Relaxed structures: R-3m AgInO2(01-12) on P42/mnm SnO2(110)

1 cell of AgInO2(01-12) on 1 of SnO2(110), with [2-1-10] along [001]; the film is strained by +2.1% and −2.2% in the plane and −0.2% along its normal. The learned potential PET-MAD placed the film on the substrate, for up to three pairs of terminations. DFT then relaxed up to 6 Å on each side of the interface, with the rest of the substrate held and the rest of the film rigid, and the same atoms of each slab alone.

The interface (9 Ag, 9 In, 42 O and 12 Sn atoms), relaxed in r2SCAN+rVV10:
72
Lattice="3.2048 0 0 0 6.7203 0 0 0 57.6" pbc="T T F"
O 3.204 0 7.147
O 1.602 2.111 8.32
O 1.602 4.6 8.318
Sn 1.602 6.716 8.312
Sn 3.204 3.356 8.583
O 0.001 6.716 9.76
O 3.204 3.359 10.576
Sn 0 6.718 11.806
O 1.603 1.313 11.853
Sn 1.602 3.358 11.896
O 1.602 5.403 11.854
O 0 3.36 13.152
O 0 0 13.9
Sn 1.602 0 15.206
O 1.602 2.054 15.206
Sn 0 3.36 15.206
O 1.602 4.666 15.206
O 0 0 16.512
O 0 3.36 17.26
Sn 0 0 18.567
O 1.602 1.306 18.567
Sn 1.602 3.36 18.567
O 1.602 5.414 18.567
O 0 3.36 19.873
O 0 0 20.621
O 1.602 2.049 21.928
Sn 3.204 3.36 21.904
O 1.602 4.663 21.899
Sn 1.602 6.715 21.936
O 3.204 6.691 23.254
O 3.204 3.4 23.935
Sn 1.602 3.358 25.228
O 1.601 1.306 25.257
Sn 3.204 6.719 25.329
O 1.601 5.405 25.362
O 3.204 3.299 26.531
O 3.204 0.1 27.385
In 3.202 1.976 28.211
Ag 1.581 5.296 28.31
O 1.599 3.121 28.915
O 3.2 1.241 30.332
Ag 3.199 5.935 30.879
In 1.598 2.57 30.982
O 3.2 3.939 31.542
O 1.596 2.144 33.094
Ag 1.599 0.111 33.67
In 3.2 3.472 33.675
O 1.598 4.802 34.255
O 3.199 2.976 35.807
Ag 3.202 0.944 36.382
In 1.597 4.304 36.387
O 3.2 5.634 36.968
O 1.596 3.808 38.52
Ag 1.599 1.776 39.095
In 3.2 5.136 39.1
O 1.598 6.466 39.68
O 3.199 4.64 41.232
Ag 3.202 2.608 41.807
In 1.597 5.969 41.812
O 3.2 0.578 42.393
O 1.596 5.473 43.945
In 3.2 0.081 44.525
Ag 1.599 3.44 44.52
O 1.598 1.41 45.106
O 3.199 6.344 46.664
Ag 3.204 4.322 47.15
In 1.597 0.947 47.242
O 3.201 2.311 47.703
O 1.597 0.617 49.435
In 3.199 2.075 49.845
Ag 1.601 5.244 49.804
O 1.597 3.248 50.449

The strained slab of R-3m AgInO2(01-12) alone (9 Ag, 9 In and 18 O atoms), relaxed in r2SCAN+rVV10:
36
Lattice="3.2048 0 0 0 6.7203 0 0 0 35.84" pbc="T T F"
O 1.594 0.26 6.584
In 3.197 1.437 7.174
Ag 1.595 4.987 7.224
O 1.594 2.895 7.579
O 3.197 1.202 9.311
In 1.594 2.566 9.778
Ag 3.197 5.917 9.864
O 3.197 3.896 10.347
O 1.593 2.111 11.914
Ag 1.596 0.079 12.489
In 3.197 3.44 12.494
O 1.595 4.769 13.075
O 3.196 2.944 14.626
Ag 3.199 0.911 15.202
In 1.594 4.272 15.207
O 3.198 5.602 15.787
O 1.593 3.776 17.339
Ag 1.596 1.744 17.914
In 3.197 5.104 17.919
O 1.595 6.434 18.5
O 3.196 4.608 20.052
Ag 3.199 2.576 20.627
In 1.594 5.936 20.632
O 3.198 0.546 21.212
O 1.593 5.44 22.764
In 3.197 0.048 23.344
Ag 1.596 3.408 23.339
O 1.595 1.378 23.925
O 3.196 6.312 25.483
Ag 3.201 4.29 25.969
In 1.594 0.915 26.062
O 3.198 2.279 26.523
O 1.594 0.585 28.255
Ag 1.598 5.212 28.623
In 3.196 2.043 28.665
O 1.595 3.215 29.268
